Relaxed structures from a DFT study of N on O's site in amorphous In-Ga-Zn oxide (In:Ga:Zn = 5:1:3)

They can include metastable forms and reference structures, such as a clean host or a free molecule. Learned potentials proposed many of the starting structures, and made any amorphous part.

A periodic cell (Ga8In40NO95Zn24, charge +1), relaxed in r2SCAN:
168
Lattice="12.9606 0 0 0 12.9606 0 0 0 12.9606" pbc="T T T"
O 10.492 2.223 0.049
O 12.573 11.43 -0.001
In 2.282 6.94 0.348
In 6.555 4.055 0.394
O 2.062 4.763 0.404
Zn 7.91 11.711 0.399
In 11.549 0.409 0.51
O 4.506 10.371 0.64
Zn 11.231 3.926 0.687
O 6.59 7.642 0.747
O 4.72 5.066 0.812
O 0.526 1.038 0.869
Ga 3.631 3.517 0.881
O 8.764 9.874 0.866
O 10.481 5.766 0.99
Zn 1.247 11.946 1.013
O 6.414 12.741 1.171
O 5.333 2.502 1.316
O 9.969 12.242 1.35
O 11.652 9.124 1.526
O 0.638 6.801 1.65
Zn 2.962 9.555 1.711
Ga 10.296 10.405 1.777
O 2.819 12.765 1.835
Zn 11.668 7.043 1.885
O 3.483 7.532 2.039
O 12.412 3.706 2.154
O 7.263 4.946 2.211
Zn 5.397 11.303 2.249
In 1.106 4.813 2.275
In 5.376 6.386 2.268
In 7.646 8.726 2.293
Zn 1.708 1.401 2.394
Zn 9.178 5.504 2.424
O 2.708 3.127 2.488
O 1.328 10.504 2.603
Zn 9.403 0.639 2.661
In 5.963 1.189 2.801
O 11.243 1.318 2.927
O 7.959 1.775 3.223
O 8.8 7.231 3.294
O 3.973 10.18 3.334
O 6.926 10.447 3.321
In 12.871 9.235 3.531
Ga 11.554 3.025 3.606
O 6.171 7.764 3.617
Zn 7.266 3.652 3.655
N 10.069 10.208 3.658
O 11.464 10.857 3.685
O 10.043 4.13 3.767
O 11.738 7.407 3.787
In 2.717 11.881 3.759
O 5.001 12.659 3.773
O 0.988 0.5 4.024
In 2.76 7.172 3.971
O 1.754 5.353 4.125
O 4.471 5.685 4.138
In 3.843 3.71 4.285
O 5.661 2.68 4.362
In 11.76 12.822 4.392
O 9.644 12.809 4.535
In 5.333 9.411 4.682
In 10.041 8.269 4.758
O 1.201 8.208 4.884
In 8.446 11.067 4.862
Zn 8.38 1.149 5.126
O 12.614 2.999 5.125
In 7.442 6.846 5.108
O 7.46 4.732 5.288
O 7.997 8.976 5.411
O 2.332 2.956 5.46
Ga 0.856 1.577 5.575
O 3.879 8.095 5.55
In 9.566 4.501 5.732
O 11.662 9.121 5.745
O 3.15 12.247 5.73
Zn 12.556 7.302 5.817
In 1.062 4.608 5.949
In 5.2 12.563 5.88
O 7.335 12.632 5.895
O 9.412 6.638 6.136
O 12.417 0.359 6.256
O 8.577 2.546 6.344
O 12.232 5.542 6.47
In 4.454 6.165 6.452
O 5.556 10.488 6.475
O 4.589 4.093 6.604
O 1.16 10.538 6.646
In 6.455 3.127 6.654
O 6.27 7.047 6.822
In 2.18 8.624 6.802
O 2.364 6.242 6.855
O 5.171 1.373 7.059
Zn 3.472 2.479 7.13
Zn 7.272 9.531 7.134
O 1.787 1.342 7.201
Ga 12.489 9.889 7.16
O 8.839 10.716 7.296
In 1.969 12.214 7.489
O 0.23 8.23 7.743
O 9.957 4.36 7.755
Zn 8.059 12.434 7.777
Zn 11.661 0.039 8.003
O 1.114 4.109 8.208
In 11.987 4.512 8.322
In 9.592 6.509 8.294
O 11.566 10.999 8.262
In 9.261 2.416 8.405
O 9.7 0.357 8.576
O 3.192 9.008 8.55
Ga 9.954 10.145 8.642
O 3.687 12.076 8.645
O 7.124 2.831 8.686
O 10.422 8.382 8.68
In 4.818 10.343 8.658
O 11.852 2.47 8.877
In 2.285 5.796 8.908
In 6.319 7.162 8.939
O 6.555 9.197 8.862
O 6.522 12.234 8.939
O 4.417 6.25 9.042
In 4.967 0.709 9.124
In 1.132 2.047 9.061
O 0.528 12.898 9.05
O 3.429 2.177 9.219
O 7.892 5.855 9.258
O 11.236 6.007 9.616
In 12.365 7.958 9.681
O 1.3 7.115 10.155
In 7.448 4.032 10.384
O 9.618 10.645 10.368
O 9.412 2.91 10.463
Zn 9.842 12.554 10.483
In 2.423 8.857 10.563
O 0.467 9.84 10.578
O 2.768 4.851 10.73
Zn 3.89 3.218 10.755
O 4.176 10.073 10.821
In 0.186 11.903 10.839
Zn 6.925 11.916 10.784
Ga 4.46 5.958 10.942
In 11.496 2.529 10.989
O 0.749 2.492 11.074
O 5.453 4.4 11.134
O 6.115 7.224 11.09
O 11.508 0.341 11.236
O 5.208 0.099 11.251
Zn 1.077 4.369 11.699
O 9.069 7.634 11.729
O 11.912 7.805 11.734
Zn 8.786 9.527 11.684
In 10.646 6.195 11.788
O 3.697 7.405 11.845
O 8.398 12.853 11.769
O 12.006 4.477 11.879
O 6.982 10.34 11.906
O 1.979 12.424 11.899
Zn 8.812 1.771 12.072
O 7.066 2.488 12.086
In 3.872 11.716 12.111
O 8.042 5.092 12.227
Ga 7.531 6.838 12.22
In 5.389 8.948 12.219
Zn 1.769 1.384 12.353
O 3.436 2.336 12.439
In 12.81 9.338 12.734
Zn 5.733 1.197 12.761
O 1.897 9.033 12.933

A periodic cell (Ga8In40NO95Zn24, charge +1), relaxed in HSE06:
168
Lattice="12.9606 0 0 0 12.9606 0 0 0 12.9606" pbc="T T T"
O 10.515 2.202 0.03
In 11.556 0.376 0.439
In 6.546 4.054 0.402
O 2.064 4.78 0.408
In 2.294 6.943 0.369
Zn 7.893 11.7 0.385
O 4.501 10.373 0.612
Zn 11.247 3.914 0.687
O 4.724 5.056 0.845
O 6.583 7.645 0.753
O 0.508 1.018 0.865
Ga 3.629 3.515 0.886
O 8.754 9.887 0.892
O 10.49 5.766 0.992
Zn 1.249 11.95 1.015
O 6.415 12.741 1.17
O 5.332 2.495 1.308
O 10.024 12.251 1.368
O 11.664 9.159 1.513
O 0.646 6.796 1.653
Zn 2.97 9.559 1.707
Ga 10.288 10.409 1.789
Zn 11.679 7.054 1.885
O 2.8 12.779 1.866
O 3.478 7.53 2.062
O 12.406 3.727 2.178
O 7.262 4.946 2.208
Zn 5.393 11.315 2.246
In 1.105 4.815 2.27
In 5.366 6.382 2.285
In 7.632 8.714 2.293
Zn 1.676 1.4 2.406
Zn 9.177 5.517 2.432
O 2.696 3.133 2.485
O 1.335 10.503 2.606
Zn 9.433 0.671 2.662
In 5.968 1.197 2.791
O 11.24 1.361 2.999
O 7.951 1.778 3.222
O 8.796 7.251 3.3
O 3.982 10.206 3.322
O 6.922 10.424 3.314
In 12.875 9.25 3.515
Ga 11.561 3.062 3.644
O 6.166 7.749 3.632
Zn 7.244 3.66 3.66
N 10.109 10.228 3.67
O 10.051 4.16 3.802
O 11.731 7.456 3.778
O 11.47 10.846 3.777
In 2.716 11.888 3.758
O 5.024 12.675 3.772
O 0.976 0.506 4.045
In 2.724 7.164 3.971
O 1.716 5.365 4.12
O 4.435 5.667 4.136
O 5.642 2.683 4.342
In 3.834 3.69 4.272
In 11.741 12.838 4.406
O 9.627 12.8 4.522
In 5.309 9.402 4.665
In 10.036 8.289 4.756
In 8.439 11.062 4.824
O 1.188 8.226 4.88
Zn 8.363 1.139 5.121
O 12.636 3.026 5.147
In 7.451 6.865 5.126
O 7.441 4.75 5.287
O 8.011 8.986 5.409
O 2.344 2.969 5.472
O 3.855 8.092 5.524
Ga 0.845 1.589 5.583
In 9.516 4.505 5.743
O 3.16 12.243 5.719
Zn 12.544 7.313 5.818
O 11.616 9.089 5.811
In 5.208 12.558 5.865
O 7.337 12.6 5.886
In 1.078 4.615 5.955
O 9.404 6.639 6.149
O 12.392 0.386 6.255
O 8.537 2.544 6.345
In 4.455 6.152 6.396
O 5.538 10.479 6.447
O 12.274 5.558 6.495
O 4.607 4.093 6.617
In 6.447 3.13 6.677
O 1.16 10.54 6.655
O 6.247 7.033 6.811
In 2.171 8.62 6.794
O 2.389 6.233 6.853
O 5.181 1.358 7.06
Zn 3.48 2.477 7.135
Zn 7.263 9.562 7.124
O 1.784 1.34 7.197
Ga 12.493 9.887 7.17
O 8.84 10.703 7.327
In 1.976 12.219 7.469
O 9.974 4.349 7.739
O 0.246 8.243 7.755
Zn 8.066 12.427 7.772
Zn 11.661 0.03 8.002
O 1.127 4.11 8.21
In 12 4.514 8.312
In 9.606 6.502 8.3
O 11.568 10.994 8.272
In 9.245 2.433 8.406
O 3.176 8.99 8.537
O 9.696 0.384 8.569
In 4.791 10.304 8.631
O 3.683 12.04 8.627
O 7.143 2.883 8.688
O 10.429 8.367 8.714
Ga 9.965 10.127 8.652
O 6.516 9.176 8.832
O 11.877 2.493 8.89
In 2.306 5.787 8.898
In 6.309 7.148 8.927
O 6.526 12.25 8.939
O 0.549 12.895 9.044
In 4.944 0.668 9.113
In 1.129 2.048 9.056
O 4.419 6.257 9.065
O 3.44 2.151 9.223
O 7.899 5.875 9.256
O 11.245 5.995 9.613
In 12.379 7.939 9.673
O 1.309 7.102 10.13
In 7.446 4.05 10.395
O 9.61 10.639 10.368
O 9.418 2.914 10.456
Zn 9.847 12.547 10.47
In 2.423 8.828 10.55
O 0.494 9.834 10.575
O 2.771 4.848 10.718
Zn 3.888 3.215 10.755
O 4.167 10.043 10.805
In 0.221 11.892 10.819
Zn 6.93 11.912 10.777
Ga 4.457 5.955 10.946
In 11.501 2.534 10.98
O 0.751 2.485 11.067
O 5.452 4.403 11.141
O 6.121 7.235 11.09
O 5.198 0.087 11.247
O 11.526 0.332 11.201
Zn 1.09 4.358 11.698
O 11.927 7.812 11.721
Zn 8.789 9.513 11.684
In 10.674 6.206 11.8
O 9.081 7.619 11.771
O 8.408 12.849 11.769
O 12.001 4.475 11.879
O 3.699 7.394 11.858
O 6.982 10.328 11.9
O 1.998 12.418 11.897
Zn 8.817 1.775 12.056
O 7.073 2.497 12.1
In 3.874 11.688 12.068
O 8.008 5.092 12.232
Ga 7.525 6.838 12.225
In 5.388 8.943 12.208
Zn 1.768 1.375 12.354
O 3.42 2.351 12.444
In 12.821 9.34 12.72
Zn 5.75 1.189 12.752
O 1.891 9.012 12.936
O 12.598 11.423 12.917

A periodic cell (Ga8In40NO95Zn24, net moment 1 μB), relaxed in r2SCAN:
168
Lattice="12.9606 0 0 0 12.9606 0 0 0 12.9606" pbc="T T T"
O 10.481 2.24 0.072
In 6.565 4.027 0.439
O 2.066 4.768 0.435
In 2.264 6.942 0.397
Zn 8.02 11.725 0.426
In 11.51 0.397 0.528
Zn 11.223 3.933 0.719
O 4.536 10.333 0.66
O 6.678 7.664 0.817
O 0.495 0.973 0.882
Ga 3.645 3.518 0.889
O 4.746 5.06 0.859
O 8.937 9.903 0.856
O 10.519 5.783 1.042
O 6.476 12.721 1.219
O 5.331 2.458 1.325
O 9.841 12.334 1.301
Zn 0.898 11.803 1.397
O 11.695 9.029 1.574
O 2.769 12.599 1.624
Zn 3.057 9.513 1.736
O 0.68 6.759 1.774
Ga 10.454 10.54 1.906
Zn 11.71 7.042 1.984
O 3.515 7.528 2.047
O 12.415 3.675 2.172
O 7.292 4.892 2.248
Zn 1.799 1.34 2.292
In 1.129 4.745 2.318
In 5.433 6.414 2.287
Zn 5.469 11.269 2.257
In 7.834 8.748 2.356
O 2.735 3.095 2.495
Zn 9.203 5.469 2.46
Zn 9.417 0.64 2.7
O 1.516 10.353 2.652
O 12.034 11.368 2.73
In 6.028 1.183 2.829
O 11.239 1.293 2.992
O 8.002 1.761 3.306
O 8.814 7.119 3.403
O 4.078 10.189 3.355
O 6.893 10.41 3.361
In 12.822 9.395 3.519
N 9.588 9.962 3.501
Ga 11.58 2.974 3.635
Zn 7.348 3.635 3.722
O 6.227 7.743 3.666
In 2.825 11.883 3.716
O 10.087 4.105 3.81
O 4.968 12.702 3.777
O 1.163 0.464 3.942
In 2.691 7.168 3.937
O 11.721 7.459 3.928
O 4.43 5.668 4.119
O 1.68 5.356 4.181
In 3.904 3.668 4.288
In 11.789 12.633 4.312
O 5.719 2.667 4.397
O 9.672 12.665 4.544
In 5.35 9.355 4.731
In 10.022 8.298 4.827
O 1.15 8.231 4.853
In 8.37 11.019 4.918
O 12.689 2.906 5.116
Zn 8.502 1.08 5.192
In 7.459 6.821 5.171
O 11.551 9.885 5.266
O 2.401 2.895 5.442
O 7.514 4.71 5.359
Ga 0.925 1.478 5.5
O 3.823 8.068 5.533
Zn 12.646 7.095 5.648
O 7.956 8.936 5.564
O 3.138 12.249 5.726
In 9.643 4.518 5.767
In 5.178 12.558 5.917
O 7.32 12.633 5.92
In 1.083 4.48 5.979
O 12.492 0.211 6.152
O 9.461 6.663 6.191
O 8.64 2.516 6.364
O 12.198 5.395 6.406
In 4.419 6.143 6.39
O 5.529 10.479 6.511
O 4.603 4.078 6.611
In 6.484 3.105 6.681
O 1.177 10.493 6.655
In 2.102 8.567 6.806
O 2.329 6.217 6.856
O 6.223 7 6.852
Ga 12.407 9.965 6.886
O 5.179 1.358 7.121
Zn 3.486 2.444 7.147
O 1.764 1.337 7.194
Zn 7.217 9.539 7.242
O 12.892 8.21 7.406
O 8.765 10.733 7.389
In 1.919 12.203 7.465
O 9.935 4.382 7.801
Zn 7.997 12.46 7.833
Zn 11.627 12.938 7.899
O 11.537 10.95 8.146
O 1.109 4.074 8.21
In 11.983 4.53 8.342
In 9.549 6.5 8.349
In 9.293 2.419 8.432
O 3.122 8.983 8.548
O 9.704 0.344 8.563
O 3.646 12.067 8.593
O 7.163 2.85 8.696
O 10.345 8.389 8.673
Ga 9.942 10.165 8.675
In 4.728 10.324 8.702
O 11.808 2.497 8.885
In 2.3 5.746 8.907
O 6.453 9.176 8.938
In 6.265 7.136 8.968
O 6.475 12.244 9.007
O 0.421 12.889 8.982
In 1.084 2.006 9.063
O 4.392 6.218 9.1
In 4.883 0.662 9.207
O 3.388 2.17 9.238
O 7.849 5.854 9.301
O 11.241 6.034 9.606
In 12.319 8.029 9.555
O 1.247 7.185 9.918
In 7.426 4.022 10.417
O 9.75 10.631 10.431
O 9.401 2.915 10.491
O 0.419 9.834 10.5
Zn 9.825 12.558 10.486
In 2.378 8.851 10.588
Zn 3.837 3.203 10.786
O 2.717 4.856 10.761
In 0.15 11.899 10.808
O 4.101 10.112 10.878
Zn 6.834 11.889 10.862
In 11.478 2.534 11.011
Ga 4.44 5.94 10.995
O 0.712 2.49 11.074
O 5.413 4.368 11.162
O 6.097 7.21 11.152
O 5.124 0.034 11.346
O 11.481 0.357 11.254
O 1.998 12.55 11.541
Zn 1.066 4.332 11.744
O 9.087 7.614 11.729
O 11.951 7.794 11.656
O 8.36 12.861 11.733
In 10.681 6.214 11.81
Zn 8.888 9.54 11.778
O 11.999 4.486 11.905
O 3.649 7.386 11.853
O 7.04 10.303 11.931
Zn 8.812 1.758 12.088
O 7.059 2.471 12.11
In 5.401 8.986 12.19
Zn 1.714 1.322 12.349
O 8.013 5.088 12.258
Ga 7.542 6.85 12.267
In 3.684 11.743 12.312
O 3.357 2.348 12.468
In 12.757 9.319 12.71
Zn 5.769 1.138 12.788
O 1.848 8.999 12.89
O 12.559 11.4 12.895

A periodic cell (Ga8In40NO95Zn24, net moment 1 μB), relaxed in HSE06:
168
Lattice="12.9606 0 0 0 12.9606 0 0 0 12.9606" pbc="T T T"
O 10.505 2.225 0.044
In 6.553 4.023 0.441
O 2.069 4.776 0.44
In 2.282 6.937 0.411
Zn 8.034 11.734 0.429
In 11.515 0.37 0.453
O 4.506 10.353 0.608
Zn 11.251 3.92 0.719
O 6.666 7.662 0.813
O 0.458 0.986 0.891
Ga 3.64 3.508 0.901
O 4.746 5.045 0.887
O 8.931 9.914 0.882
O 10.531 5.78 1.041
O 6.481 12.723 1.218
O 5.327 2.45 1.318
O 9.876 12.344 1.3
Zn 0.886 11.809 1.435
O 11.708 9.05 1.564
Zn 3.044 9.533 1.722
O 0.691 6.754 1.765
O 2.701 12.644 1.751
Ga 10.471 10.549 1.91
Zn 11.724 7.055 1.984
O 3.513 7.533 2.06
O 12.41 3.708 2.206
O 7.291 4.893 2.237
Zn 5.451 11.286 2.241
Zn 1.732 1.354 2.347
In 1.132 4.754 2.315
In 5.42 6.406 2.297
In 7.81 8.742 2.338
O 2.718 3.108 2.502
Zn 9.201 5.49 2.46
Zn 9.438 0.669 2.693
O 1.502 10.331 2.672
In 6.02 1.189 2.82
O 12.033 11.375 2.773
O 11.218 1.353 3.064
O 7.984 1.763 3.298
O 4.072 10.216 3.331
O 6.879 10.382 3.335
O 8.8 7.154 3.39
In 12.805 9.409 3.542
N 9.624 9.969 3.51
Ga 11.578 3.028 3.679
Zn 7.314 3.642 3.716
O 6.211 7.728 3.671
In 2.809 11.889 3.739
O 10.082 4.146 3.841
O 4.995 12.707 3.78
In 2.666 7.172 3.929
O 11.715 7.473 3.927
O 1.11 0.485 4.005
O 4.405 5.652 4.114
O 1.664 5.371 4.175
In 3.883 3.658 4.284
In 11.782 12.687 4.313
O 5.69 2.674 4.375
O 9.657 12.656 4.52
In 5.322 9.355 4.694
In 10.02 8.302 4.825
O 1.147 8.238 4.857
In 8.347 11.016 4.859
Zn 8.484 1.071 5.175
O 12.686 2.955 5.156
In 7.459 6.845 5.175
O 7.483 4.729 5.349
O 11.556 9.836 5.304
Ga 0.88 1.507 5.543
O 2.398 2.919 5.467
O 3.808 8.07 5.505
O 7.973 8.947 5.546
Zn 12.638 7.121 5.655
O 3.159 12.243 5.73
In 9.572 4.515 5.775
In 5.195 12.553 5.896
O 7.328 12.598 5.906
In 1.103 4.51 5.989
O 12.436 0.254 6.167
O 9.447 6.66 6.197
In 4.422 6.138 6.339
O 8.586 2.51 6.362
O 12.253 5.435 6.452
O 5.515 10.467 6.473
O 4.616 4.083 6.621
In 6.468 3.111 6.692
O 1.184 10.509 6.669
O 6.207 6.988 6.838
In 2.095 8.569 6.79
O 2.361 6.215 6.858
Ga 12.419 9.973 6.908
O 5.186 1.345 7.104
O 1.762 1.332 7.201
Zn 3.49 2.447 7.152
Zn 7.216 9.562 7.219
O 12.916 8.229 7.43
O 8.775 10.708 7.424
In 1.944 12.208 7.466
O 9.956 4.363 7.779
Zn 8.024 12.444 7.818
Zn 11.632 12.933 7.918
O 1.129 4.074 8.219
O 11.54 10.945 8.169
In 12 4.525 8.334
In 9.267 2.43 8.428
In 9.57 6.485 8.351
O 3.097 8.962 8.532
O 9.704 0.371 8.562
In 4.703 10.272 8.649
O 3.657 12.031 8.605
O 7.165 2.892 8.695
O 10.365 8.367 8.688
Ga 9.954 10.139 8.693
O 11.843 2.514 8.901
In 2.319 5.742 8.9
O 6.421 9.153 8.894
In 6.263 7.12 8.952
O 6.503 12.267 8.997
O 0.455 12.881 8.991
In 1.09 2.007 9.069
O 4.397 6.227 9.118
In 4.896 0.636 9.176
O 3.414 2.138 9.24
O 7.861 5.865 9.29
O 11.249 6.014 9.604
In 12.334 8.008 9.553
O 1.252 7.16 9.915
In 7.423 4.035 10.423
O 9.737 10.619 10.438
O 9.407 2.919 10.476
O 0.447 9.825 10.505
Zn 9.832 12.546 10.473
In 2.377 8.809 10.579
O 2.725 4.85 10.749
Zn 3.834 3.193 10.788
O 4.112 10.048 10.832
In 0.181 11.882 10.8
Zn 6.867 11.878 10.841
In 11.487 2.537 11.001
Ga 4.442 5.932 10.993
O 0.719 2.471 11.077
O 6.108 7.216 11.143
O 11.502 0.341 11.219
O 5.415 4.366 11.164
O 5.141 0.031 11.32
O 11.956 7.809 11.645
O 2.002 12.522 11.591
Zn 1.085 4.312 11.744
O 8.377 12.86 11.734
In 10.714 6.222 11.822
O 9.1 7.593 11.768
Zn 8.887 9.524 11.795
O 12.002 4.482 11.903
O 3.659 7.369 11.865
O 7.034 10.291 11.925
Zn 8.817 1.769 12.066
O 7.065 2.477 12.12
In 5.409 8.97 12.184
In 3.726 11.685 12.162
O 7.979 5.08 12.256
Ga 7.539 6.843 12.264
Zn 1.714 1.305 12.38
O 3.341 2.356 12.476
In 12.775 9.316 12.709
Zn 5.791 1.123 12.782
O 1.849 8.969 12.877
O 12.576 11.391 12.89

A periodic cell (Ga8In40NO95Zn24, charge -1), relaxed in r2SCAN:
168
Lattice="12.9606 0 0 0 12.9606 0 0 0 12.9606" pbc="T T T"
O 10.487 2.232 0.09
In 6.56 4.03 0.436
O 2.058 4.77 0.446
In 2.257 6.939 0.414
Zn 8.033 11.736 0.419
In 11.493 0.358 0.552
Zn 11.234 3.92 0.742
O 8.98 9.95 0.747
O 4.519 10.328 0.669
O 6.71 7.687 0.833
O 0.48 0.966 0.871
Ga 3.645 3.524 0.885
O 4.743 5.072 0.861
O 10.53 5.769 1.059
O 6.466 12.728 1.206
O 5.325 2.462 1.315
O 9.796 12.365 1.322
Zn 0.871 11.813 1.387
O 11.705 8.998 1.579
O 2.777 12.587 1.561
Zn 3.043 9.515 1.75
O 0.681 6.743 1.805
Ga 10.41 10.505 1.936
Zn 11.71 7.037 2.005
O 3.517 7.53 2.049
O 12.423 3.636 2.194
O 7.29 4.867 2.245
Zn 5.402 11.291 2.247
Zn 1.803 1.332 2.264
In 1.126 4.729 2.336
In 5.455 6.427 2.284
In 7.866 8.805 2.387
O 2.735 3.091 2.487
Zn 9.204 5.439 2.467
O 1.495 10.375 2.625
O 12.009 11.401 2.629
Zn 9.441 0.662 2.729
In 6.034 1.184 2.819
O 11.268 1.232 3.073
O 8 1.758 3.324
N 9.476 9.837 3.423
O 3.997 10.181 3.4
O 6.746 10.448 3.376
O 8.803 7.024 3.46
In 12.831 9.403 3.495
Ga 11.593 2.922 3.664
Zn 7.357 3.632 3.736
O 6.226 7.747 3.662
In 2.805 11.898 3.722
O 10.106 4.069 3.823
O 4.914 12.739 3.758
O 1.208 0.46 3.918
In 2.701 7.17 3.942
O 11.742 7.496 3.965
O 4.438 5.66 4.113
O 1.69 5.354 4.191
In 3.909 3.66 4.277
O 5.722 2.666 4.393
In 11.731 12.447 4.374
O 9.636 12.624 4.546
In 5.347 9.368 4.731
In 10.002 8.327 4.764
In 8.316 10.98 4.787
O 1.173 8.244 4.859
O 12.711 2.898 5.137
Zn 8.49 1.05 5.212
In 7.456 6.829 5.178
O 11.709 10.139 5.203
O 2.414 2.885 5.432
O 7.525 4.704 5.375
Ga 0.923 1.448 5.48
O 3.845 8.05 5.545
O 7.853 8.952 5.564
Zn 12.655 7.106 5.667
O 3.125 12.306 5.737
In 9.656 4.554 5.758
In 5.171 12.557 5.904
O 7.303 12.592 5.898
In 1.094 4.465 5.984
O 12.509 0.187 6.138
O 9.48 6.709 6.205
O 8.636 2.498 6.369
O 12.209 5.393 6.404
In 4.43 6.125 6.38
O 5.47 10.488 6.541
O 4.608 4.067 6.614
In 6.495 3.108 6.686
In 2.129 8.545 6.821
O 1.268 10.48 6.756
O 2.34 6.208 6.864
O 6.237 6.94 6.877
Ga 12.472 10.017 6.862
O 5.189 1.358 7.119
Zn 3.491 2.433 7.134
O 1.749 1.361 7.194
Zn 7.197 9.584 7.251
O 12.873 8.236 7.376
O 8.775 10.714 7.411
In 1.943 12.238 7.491
O 9.931 4.39 7.791
Zn 8.011 12.444 7.803
Zn 11.634 12.945 7.89
O 11.561 10.956 8.132
O 1.111 4.081 8.218
In 11.981 4.534 8.339
In 9.295 2.424 8.431
In 9.548 6.512 8.354
O 9.714 0.349 8.547
O 3.151 8.922 8.576
O 3.654 12.075 8.628
O 7.165 2.862 8.706
O 10.353 8.39 8.708
Ga 9.97 10.169 8.671
In 4.707 10.316 8.713
O 11.804 2.508 8.891
In 2.317 5.741 8.915
O 6.439 9.176 8.944
In 6.262 7.138 8.979
O 6.501 12.272 9.002
O 0.416 12.907 8.983
In 1.082 2.021 9.066
O 4.406 6.19 9.125
In 4.902 0.672 9.208
O 3.394 2.172 9.235
O 7.856 5.863 9.318
In 12.321 8.033 9.549
O 11.242 6.029 9.607
O 1.242 7.18 9.898
In 7.436 4.03 10.428
O 9.795 10.645 10.425
O 9.406 2.918 10.495
O 0.417 9.826 10.487
Zn 9.821 12.569 10.474
In 2.371 8.841 10.604
Zn 3.836 3.2 10.787
O 2.716 4.854 10.775
In 0.141 11.895 10.795
O 4.077 10.121 10.897
Zn 6.827 11.887 10.854
In 11.478 2.529 11.024
Ga 4.448 5.937 11.018
O 0.709 2.5 11.074
O 5.416 4.359 11.182
O 6.095 7.207 11.171
O 5.118 0.037 11.348
O 11.473 0.363 11.259
O 1.993 12.559 11.509
O 9.099 7.611 11.707
O 11.976 7.77 11.657
O 8.354 12.869 11.715
Zn 1.064 4.335 11.752
In 10.683 6.209 11.817
Zn 8.911 9.555 11.755
O 11.998 4.481 11.921
O 3.642 7.381 11.864
O 7.028 10.292 11.89
Zn 8.823 1.755 12.1
O 7.073 2.475 12.114
In 5.398 8.999 12.192
Zn 1.702 1.316 12.34
O 8.013 5.1 12.268
Ga 7.556 6.871 12.281
In 3.663 11.767 12.34
O 3.337 2.357 12.467
In 12.736 9.316 12.712
Zn 5.787 1.134 12.782
O 1.828 8.982 12.892
O 12.56 11.394 12.857
